Relaxed point defects in ScGa3N4 (Cm)

Each is one defect in a periodic cell, named by the atoms that it adds and removes. Nearby atoms may have rearranged, and its site needn't be the most stable one. Unless it was free, the lattice is the bulk crystal's, which may come from another functional.

One interstitial Ni atom (Ga27N36NiSc9), loosely relaxed in r2SCAN:
73
Lattice="0 -9.7899 0 9.2355 0 4.9782 -8.6454 -4.8949 4.9918" pbc="T T T"
N 0.142 -8.15 1.153
N 0.141 -4.909 1.159
N 0.133 -1.634 1.202
Ga 1.901 -8.15 2.077
Ga 1.9 -4.897 2.078
Ga 1.858 -1.629 2.074
Ni -0.089 -6.537 2.217
Ga -1.336 -1.634 2.437
Ga -1.465 -8.264 2.461
Ga -1.461 -4.798 2.46
N -1.199 -9.822 3.527
N 4.756 -8.153 3.515
N 4.756 -4.902 3.515
N -1.199 -3.236 3.526
N 4.758 -1.633 3.526
N -1.285 -6.524 3.684
N 1.441 -11.418 3.99
N -4.499 -9.781 3.996
N 7.412 -9.787 4.004
N 1.477 -8.17 4.019
N -4.533 -6.524 4.003
N 1.477 -4.876 4.019
N -4.499 -3.266 3.996
N 7.413 -3.264 4.005
Ga -5.453 -11.419 4.509
Ga 0.495 -9.784 4.507
Ga -5.479 -8.163 4.514
Ga 6.444 -8.16 4.492
Ga -5.478 -4.886 4.514
Ga 6.443 -4.892 4.492
Ga 0.494 -3.263 4.507
Ga 6.448 -1.631 4.508
Ga 0.516 -6.523 4.592
Sc -2.671 -9.782 4.991
Sc -8.62 -8.166 4.988
Sc 3.311 -8.158 4.99
Sc -8.619 -4.891 4.986
Sc 3.31 -4.903 4.989
Sc -2.669 -3.276 4.989
Sc 3.276 -1.635 4.966
Sc -2.73 -6.528 5.056
N -2.552 -11.425 6.171
N 3.404 -9.8 6.171
N -2.556 -8.183 6.231
N 3.394 -6.531 6.2
N -2.557 -4.875 6.232
N 3.405 -3.262 6.17
N -5.74 -11.418 6.485
N 0.172 -9.788 6.487
N -5.784 -8.15 6.498
N 6.081 -8.17 6.471
N 0.178 -6.526 6.538
N -5.784 -4.898 6.499
N 6.081 -4.883 6.471
N 0.174 -3.263 6.488
N 6.131 -1.631 6.49
Ga -0.829 -11.421 7.028
Ga 5.112 -9.808 7.055
Ga -0.821 -8.162 7.078
Ga 5.119 -6.526 7.074
Ga -0.821 -4.89 7.077
Ga 5.111 -3.245 7.055
Ga -3.998 -11.423 7.435
Ga 1.945 -9.783 7.413
Ga 1.947 -3.275 7.414
Ga -4.029 -8.162 7.454
Ga 1.942 -6.53 7.457
Ga -4.028 -4.893 7.454
N 2.14 -11.424 8.442
N 2.078 -8.17 8.5
N 2.08 -4.889 8.499
N -1.276 -11.42 8.935
Sc 0.606 -11.422 9.789

One interstitial Ni atom (Ga27N36NiSc9, charge +1, atomic moments summing to 1 μB), relaxed in r2SCAN:
73
Lattice="0 -9.7899 0 9.2355 0 4.9782 -8.6454 -4.8949 4.9918" pbc="T T T"
Sc 0.022 -3.343 0.045
N 0.174 -8.203 1.128
N 0.123 -1.679 1.2
N 0.103 -5.032 1.262
Ga 2.005 -8.207 2.017
Ga 1.934 -4.888 2.105
Ga 1.852 -1.64 2.073
Ni 0.18 -6.702 2.329
Ga -1.473 -8.259 2.428
Ga -1.354 -1.63 2.437
Ga -1.457 -4.815 2.482
N -1.223 -9.803 3.515
N 4.724 -8.16 3.511
N 4.754 -4.896 3.513
N -1.206 -3.228 3.531
N 4.762 -1.643 3.526
N -1.243 -6.451 3.629
N 1.383 -8.087 3.929
N 1.44 -11.382 3.985
N -4.509 -9.776 3.979
N 7.395 -9.779 4.003
N -4.525 -6.532 3.99
N 1.487 -4.838 4.038
N -4.505 -3.26 3.996
N 7.431 -3.27 4.019
Ga -5.46 -11.408 4.491
Ga 0.468 -9.757 4.486
Ga -5.482 -8.163 4.507
Ga 6.415 -8.159 4.484
Ga -5.467 -4.894 4.493
Ga 6.437 -4.891 4.495
Ga 0.488 -3.225 4.512
Ga 6.449 -1.637 4.51
Ga 0.516 -6.432 4.68
Sc -2.678 -13.052 4.995
Sc 3.278 -11.411 4.968
Sc -2.687 -9.782 4.988
Sc 3.239 -8.142 4.95
Sc -2.714 -6.522 5.029
Sc 3.326 -4.884 5.008
N -2.547 -11.416 6.176
N 3.386 -9.764 6.155
N -2.554 -8.165 6.213
N 3.371 -6.543 6.19
N -2.552 -4.883 6.215
N 3.405 -3.241 6.183
N -5.728 -11.415 6.474
N 0.171 -9.767 6.472
N -5.792 -8.158 6.493
N 6.086 -8.151 6.462
N -5.753 -4.942 6.48
N 6.086 -4.888 6.476
N 0.173 -3.251 6.491
N 6.122 -1.62 6.484
N 0.168 -6.514 6.576
Ga -0.822 -11.405 7.025
Ga 5.1 -9.791 7.039
Ga -0.828 -8.161 7.087
Ga 5.102 -6.528 7.057
Ga -0.83 -4.867 7.086
Ga 5.119 -3.237 7.058
Ga -3.987 -11.417 7.436
Ga 1.934 -9.773 7.41
Ga -4.025 -8.16 7.446
Ga 1.943 -3.266 7.417
Ga 1.942 -6.536 7.478
Ga -4.007 -4.914 7.454
N 2.105 -11.408 8.459
N 2.051 -8.173 8.531
N 2.082 -4.886 8.501
N -1.281 -11.422 8.939
Sc 0.577 -11.471 9.805
Sc 0.605 -4.949 9.941

One interstitial Ni atom (Ga27N36NiSc9, charge +3, atomic moments summing to 1 μB), loosely relaxed in r2SCAN:
73
Lattice="0 -9.7899 0 9.2355 0 4.9782 -8.6454 -4.8949 4.9918" pbc="T T T"
Sc 0.008 -6.579 0.069
Sc 0.011 -3.205 0.066
N 0.11 -4.892 1.191
N 0.162 -8.324 1.323
N 0.163 -1.467 1.315
Ga 2.079 -8.043 2.01
Ga 2.085 -1.726 1.995
Ga 1.846 -4.884 2.064
Ga -1.394 -4.885 2.427
Ni 0.59 -9.789 2.539
Ga -1.476 -8.091 2.473
Ga -1.477 -1.678 2.469
N -1.181 -9.778 3.529
N 4.703 -8.139 3.511
N -1.238 -6.501 3.505
N 4.778 -4.885 3.542
N -1.243 -3.268 3.503
N 4.699 -1.63 3.512
N 1.348 -11.277 3.88
N 1.364 -8.252 3.898
N -4.531 -13.034 3.978
N -4.519 -9.777 3.97
N -4.528 -6.515 3.979
N 7.421 -6.54 4.043
N 1.436 -4.874 3.971
N 7.42 -3.216 4.043
Ga -5.485 -4.88 4.448
Ga -5.472 -11.403 4.474
Ga -5.468 -8.15 4.47
Ga 6.397 -8.143 4.499
Ga 0.438 -6.502 4.476
Ga 6.459 -4.879 4.53
Ga 0.432 -3.252 4.47
Ga 6.395 -1.615 4.5
Ga 0.431 -9.76 4.832
Sc -2.707 -13.042 4.987
Sc 3.227 -11.393 4.966
Sc -2.702 -9.78 4.994
Sc 3.24 -8.163 4.974
Sc -2.705 -6.516 4.988
Sc 3.281 -4.883 4.977
N -2.546 -11.402 6.196
N 3.327 -9.783 6.2
N -2.546 -8.157 6.197
N 3.365 -6.539 6.162
N -2.564 -4.884 6.177
N 3.364 -3.225 6.16
N 6.081 -11.401 6.47
N -5.742 -11.342 6.469
N -5.739 -8.218 6.464
N 6.081 -8.153 6.471
N 0.163 -6.528 6.457
N -5.76 -4.883 6.462
N 6.091 -4.882 6.483
N 0.165 -3.227 6.453
N 0.14 -9.773 6.667
Ga 5.086 -9.779 7.036
Ga 5.094 -6.509 7.038
Ga -0.826 -4.878 7.012
Ga 5.093 -3.256 7.036
Ga -0.847 -11.44 7.119
Ga -0.848 -8.106 7.12
Ga 1.914 -6.529 7.413
Ga -3.984 -4.884 7.448
Ga 1.914 -3.237 7.413
Ga -3.986 -11.377 7.455
Ga 1.928 -9.779 7.539
Ga -3.985 -8.183 7.455
N 2.053 -4.882 8.466
N 2.03 -11.435 8.562
N 2.033 -8.122 8.559
N -1.3 -14.668 8.933
Sc 0.537 -4.893 9.818

One interstitial Ag atom (AgGa27N36Sc9, charge +1), loosely relaxed in r2SCAN:
73
Lattice="0 -9.7899 0 9.2355 0 4.9782 -8.6454 -4.8949 4.9918" pbc="T T T"
N -0.154 -8.262 1.142
N -0.089 -4.823 1.183
N 0.111 -1.637 1.247
N 2.797 -0.021 1.515
Ga 1.53 -8.306 2.025
Ag 3.746 -7.221 2.049
Ga 1.686 -4.855 2.018
Ga 1.842 -1.667 2.102
Ga -1.456 -8.182 2.526
Ga -1.41 -4.898 2.54
Ga -1.373 -1.645 2.467
N 4.717 -1.648 3.522
N -1.269 -9.817 3.561
N 4.9 -8.194 3.6
N -1.232 -6.547 3.552
N -1.251 -3.26 3.567
N 4.915 -4.784 3.663
N 1.419 -4.919 3.942
N -4.569 -13.027 4.013
N -4.564 -9.825 3.991
N 1.385 -8.19 3.952
N -4.537 -6.536 4.006
N 7.386 -6.499 3.992
N 1.417 -1.65 4.014
Ga -5.631 -11.413 4.329
Ga 0.436 -9.81 4.503
Ga -5.49 -8.173 4.514
Ga 0.461 -6.545 4.502
Ga -5.498 -4.905 4.518
Ga 0.46 -3.293 4.489
Ga 6.403 -1.627 4.51
Ga 6.583 -8.252 4.669
Ga 6.593 -4.717 4.738
Sc 3.272 -8.167 4.917
Sc 3.284 -4.916 4.922
Sc -2.709 -13.033 5.016
Sc -2.729 -9.826 5.013
Sc -8.611 -8.117 4.977
Sc -2.707 -6.545 4.993
Sc 3.255 -1.653 4.991
Sc -8.522 -11.422 5.054
N -6.523 -11.407 6.077
N 3.409 -9.774 6.14
N 3.368 -6.545 6.141
N -2.339 -11.42 6.217
N -2.584 -8.183 6.201
N -2.588 -4.902 6.186
N 3.411 -3.313 6.156
N 0.196 -9.731 6.464
N -5.819 -8.2 6.507
N 6.068 -8.161 6.544
N 0.153 -6.536 6.477
N 0.202 -3.35 6.457
N 6.104 -1.64 6.487
N 6.093 -4.896 6.593
Ga -0.526 -11.44 7.026
Ga -0.847 -4.919 7.039
Ga 5.102 -9.804 7.058
Ga -0.842 -8.152 7.051
Ga 5.072 -6.531 7.063
Ga 5.102 -3.262 7.078
Ga 1.94 -9.736 7.366
Ga 1.92 -6.541 7.409
Ga 1.941 -3.343 7.374
Ga -4.038 -8.177 7.451
Ga -4.02 -4.939 7.453
Ga -2.961 -11.261 7.98
N 1.925 -11.432 8.303
N 2.083 -8.162 8.486
N 2.072 -4.919 8.492
N -1.19 -8.074 8.98
N -1.246 -4.941 8.957
Sc 0.573 -4.979 9.918

One interstitial Ag atom (AgGa27N36Sc9, charge +3), loosely relaxed in r2SCAN:
73
Lattice="0 -9.7899 0 9.2355 0 4.9782 -8.6454 -4.8949 4.9918" pbc="T T T"
Sc 0.017 -3.371 0.032
N 0.14 -8.288 1.112
N 0.119 -1.724 1.196
N 0.127 -5.051 1.288
Ga 2.07 -8.387 1.892
Ga 2.092 -4.723 2.142
Ga 1.842 -1.651 2.062
Ga -1.451 -8.289 2.386
Ga -1.371 -1.642 2.429
Ag 0.641 -6.61 2.503
Ga -1.499 -4.806 2.471
N -1.251 -9.812 3.506
N 4.7 -8.179 3.497
N -1.214 -6.506 3.533
N 4.717 -4.883 3.494
N -1.221 -3.242 3.531
N 4.774 -1.644 3.542
N 1.346 -8.054 3.901
N -4.527 -13.036 4.004
N 1.433 -11.355 3.969
N -4.538 -9.783 3.977
N 7.369 -9.771 4.007
N -4.497 -6.542 3.956
N 7.423 -3.28 4.028
N 1.493 -4.795 4.072
Ga -5.441 -4.913 4.439
Ga -5.501 -11.403 4.456
Ga 0.407 -9.775 4.483
Ga -5.471 -8.152 4.476
Ga 6.389 -8.165 4.488
Ga 6.408 -4.883 4.49
Ga 0.461 -3.18 4.527
Ga 6.444 -1.641 4.529
Sc 3.229 -8.139 4.942
Ga 0.507 -6.349 4.864
Sc -2.7 -13.043 4.997
Sc 3.273 -11.398 4.969
Sc -2.717 -9.783 4.983
Sc -2.696 -6.533 4.998
Sc 3.351 -4.862 5.05
N -2.58 -11.408 6.183
N 3.37 -9.748 6.155
N -2.537 -8.149 6.193
N 3.358 -6.551 6.185
N -2.542 -4.903 6.184
N 3.389 -3.214 6.202
N -5.687 -5.039 6.431
N 0.152 -13.026 6.496
N -5.792 -11.434 6.485
N 6.113 -11.406 6.488
N 0.161 -9.753 6.46
N 6.089 -8.154 6.455
N -5.725 -8.09 6.466
N 6.059 -4.879 6.465
N 0.152 -6.498 6.675
Ga -0.845 -11.394 7.027
Ga 5.093 -9.791 7.034
Ga 5.107 -6.542 7.031
Ga -0.841 -8.169 7.105
Ga -0.858 -4.834 7.108
Ga 5.104 -3.214 7.064
Ga 1.92 -9.77 7.407
Ga -3.974 -8.125 7.448
Ga 1.921 -3.257 7.419
Ga -3.993 -11.427 7.46
Ga 1.964 -6.536 7.508
Ga -3.966 -4.947 7.452
N 2.041 -11.4 8.477
N 2.046 -8.172 8.542
N 2.089 -4.878 8.502
N -1.313 -11.414 8.941
Sc 0.522 -11.528 9.81
Sc 0.581 -5.026 9.895

One interstitial Ag atom (AgGa27N36Sc9, charge -1), loosely relaxed in r2SCAN:
73
Lattice="0 -9.7899 0 9.2355 0 4.9782 -8.6454 -4.8949 4.9918" pbc="T T T"
N -0.367 -8.159 1.124
N 2.146 -9.779 1.168
N 2.14 -6.517 1.168
N -0.03 -4.793 1.233
N -0.02 -1.73 1.239
N 2.835 -3.256 1.536
Ga 1.278 -8.156 2.07
Ga 1.738 -4.85 2.055
Ga 1.746 -1.657 2.057
Ga -1.424 -11.435 2.501
Ga -1.424 -4.871 2.505
Ga -1.512 -8.154 2.655
N 4.82 -4.897 3.536
N 4.81 -1.631 3.528
N -1.243 -9.822 3.601
N -1.238 -6.487 3.598
N -1.293 -3.256 3.591
N 5.225 -8.17 3.942
N -4.554 -13.04 3.964
N 1.421 -11.417 3.987
N -4.564 -9.805 4.017
N 1.346 -8.149 3.969
N -4.56 -6.492 4.016
N 1.419 -4.88 3.985
Ga -5.598 -11.402 4.392
Ga -5.589 -4.894 4.395
Ga 0.453 -9.799 4.543
Ga -5.491 -8.148 4.54
Ga 0.455 -6.5 4.545
Ga 0.432 -3.254 4.5
Ga 6.509 -4.882 4.561
Ga 6.503 -1.626 4.551
Sc 3.362 -8.152 4.803
Ga 6.879 -8.163 4.834
Sc 3.291 -4.909 4.924
Sc 3.29 -1.604 4.925
Sc -2.724 -9.831 5.036
Sc -2.719 -6.493 5.034
Sc -2.71 -13.057 5.115
Sc -8.478 -11.351 5.051
Sc -8.468 -4.962 5.05
N 3.396 -9.731 6.105
N 3.397 -6.571 6.103
N 3.439 -3.257 6.094
N -2.333 -11.396 6.24
N -2.579 -8.163 6.181
N -2.337 -4.931 6.241
N 6.086 -11.399 6.503
N 0.202 -9.731 6.488
N 0.204 -6.572 6.491
N 6.088 -4.902 6.509
N 0.219 -3.261 6.46
Ag -5.049 -13.021 6.61
N 6.077 -8.151 6.693
Ga -0.844 -8.153 7.047
Ga 5.123 -3.256 7.035
Ga -0.637 -11.401 7.119
Ga 5.08 -9.772 7.06
Ga 5.081 -6.53 7.059
Ga -0.645 -4.908 7.124
Ga 1.96 -3.26 7.316
Ga 1.951 -9.729 7.365
Ga 1.954 -6.575 7.365
Ga -4.019 -8.161 7.456
Ga -3.576 -14.578 7.691
Ga -3.537 -11.531 7.715
N 2.013 -11.409 8.32
N 2.024 -4.897 8.322
N 2.09 -8.153 8.507
N -1.104 -11.34 9.016
N -1.264 -8.151 8.956
N -1.088 -4.976 9.023
Sc 0.548 -8.153 9.923

One interstitial Ag atom (AgGa27N36Sc9, atomic moments summing to 0.7 μB), relaxed in r2SCAN:
73
Lattice="0 -9.7899 0 9.2355 0 4.9782 -8.6454 -4.8949 4.9918" pbc="T T T"
N -0.331 -8.156 1.121
N 2.223 -9.768 1.202
N 2.217 -6.525 1.202
N -0.013 -4.816 1.226
N -0.003 -1.706 1.23
N 2.834 -3.255 1.531
Ga 1.327 -8.151 2.053
Ga 1.754 -4.856 2.056
Ga 1.762 -1.647 2.059
Ga -1.409 -11.426 2.493
Ga -1.411 -4.879 2.498
Ga -1.51 -8.154 2.611
N -1.252 -9.811 3.585
N -1.251 -6.496 3.585
N 4.823 -4.86 3.567
N -1.261 -3.256 3.567
N 4.819 -1.666 3.562
N 5.09 -8.167 3.849
N -4.549 -13.041 3.987
N 1.423 -11.412 3.985
N -4.56 -9.8 4.007
N 1.346 -8.148 3.96
N -4.559 -6.498 4.007
N 1.42 -4.885 3.982
Ga -5.591 -11.401 4.402
Ga -5.585 -4.895 4.403
Ga 0.446 -9.796 4.53
Ga -5.492 -8.149 4.532
Ga 0.446 -6.502 4.53
Ga 0.452 -3.254 4.492
Ga 6.52 -4.853 4.591
Ga 6.519 -1.658 4.582
Ga 6.798 -8.163 4.782
Sc 3.293 -8.154 4.868
Sc 3.278 -4.901 4.944
Sc 3.279 -1.614 4.944
Sc -2.679 -13.058 5.047
Sc -8.503 -11.362 5.039
Sc -2.728 -9.817 5.02
Sc -2.725 -6.506 5.019
Sc -8.492 -4.949 5.042
N 3.387 -9.749 6.124
N 3.386 -6.557 6.122
N 3.43 -3.258 6.122
N -2.375 -11.41 6.217
N -2.582 -8.163 6.189
N -2.378 -4.917 6.22
N 6.092 -11.405 6.515
N 0.189 -9.739 6.483
N 0.19 -6.566 6.484
N 6.092 -4.897 6.52
N 0.211 -3.262 6.455
N 6.066 -8.151 6.627
Ag -4.959 -13.024 6.677
Ga -0.844 -8.153 7.048
Ga -0.65 -11.405 7.089
Ga 5.08 -9.78 7.058
Ga 5.078 -6.524 7.057
Ga -0.659 -4.905 7.097
Ga 5.119 -3.255 7.051
Ga 1.949 -3.261 7.337
Ga 1.938 -9.739 7.379
Ga -4.028 -8.159 7.45
Ga 1.938 -6.568 7.379
Ga -3.509 -4.882 7.733
Ga -3.456 -11.436 7.763
N 2.007 -11.411 8.344
N 2.014 -4.898 8.345
N 2.087 -8.153 8.501
N -1.168 -11.361 8.993
N -1.231 -8.153 8.965
N -1.149 -4.952 9.002
Sc 0.58 -8.153 9.938

One interstitial Ag atom (AgGa27N36Sc9, charge +2, atomic moments summing to 0.8 μB), relaxed in r2SCAN:
73
Lattice="0 -9.7899 0 9.2355 0 4.9782 -8.6454 -4.8949 4.9918" pbc="T T T"
N -0.118 -8.241 1.16
N 2.165 -6.494 1.175
N 0.003 -4.896 1.188
N 0.128 -1.637 1.232
N 2.812 -9.766 1.52
Ga 1.561 -8.234 2.067
Ga 1.755 -4.83 2.074
Ga 1.842 -1.637 2.109
Ga -1.357 -1.627 2.449
Ga -1.441 -8.184 2.532
Ga -1.372 -4.925 2.516
Ga 5.54 -6.426 3.021
N -1.172 -3.266 3.495
N 4.733 -1.661 3.536
N -1.268 -9.82 3.568
N 4.852 -8.201 3.607
N -1.229 -6.544 3.561
N 4.855 -4.802 3.65
N 1.437 -11.412 4.019
N -4.58 -9.803 3.999
N 1.389 -8.164 3.974
N -4.535 -6.524 4.013
N 7.316 -6.505 3.979
N 1.436 -4.909 3.976
N -4.553 -13.005 4.052
Ga -5.672 -11.362 4.297
Ga 0.436 -9.797 4.508
Ga -5.5 -8.151 4.515
Ga 0.459 -6.528 4.524
Ga -5.5 -4.905 4.509
Ga 0.497 -3.27 4.484
Ga 6.417 -1.631 4.522
Ga 6.534 -8.276 4.671
Ga 6.535 -4.72 4.704
Sc 3.259 -8.155 4.938
Sc -2.593 -3.302 4.942
Sc -8.637 -11.453 4.993
Sc 3.269 -11.427 5.006
Sc -2.741 -9.843 5.017
Sc -8.603 -8.141 4.994
Sc -2.706 -6.568 5.002
Sc 3.277 -4.899 4.976
N -2.435 -11.477 6.22
N 3.389 -9.766 6.163
N -2.588 -8.207 6.209
N 3.378 -6.538 6.166
N -2.584 -4.913 6.184
N 3.412 -3.283 6.198
Ag -4.663 -12.348 6.524
N 6.108 -11.412 6.498
N 0.159 -9.748 6.47
N -5.814 -8.167 6.511
N 0.151 -6.536 6.492
N 0.173 -3.328 6.452
N 6.076 -8.157 6.558
N 6.109 -4.883 6.59
Ga -0.616 -11.438 7.022
Ga -0.847 -4.923 7.048
Ga 5.094 -9.79 7.064
Ga -0.849 -8.153 7.062
Ga 5.083 -6.525 7.074
Ga 5.117 -3.239 7.085
Ga 1.905 -9.73 7.37
Ga 1.918 -6.533 7.421
Ga 1.916 -3.326 7.382
Ga -4.042 -8.174 7.452
Ga -4.004 -4.961 7.476
N 1.893 -11.424 8.333
N 2.065 -8.154 8.495
N 2.068 -4.903 8.495
N -1.191 -8.093 8.998
N -1.243 -4.937 8.966
Sc 0.582 -4.966 9.93
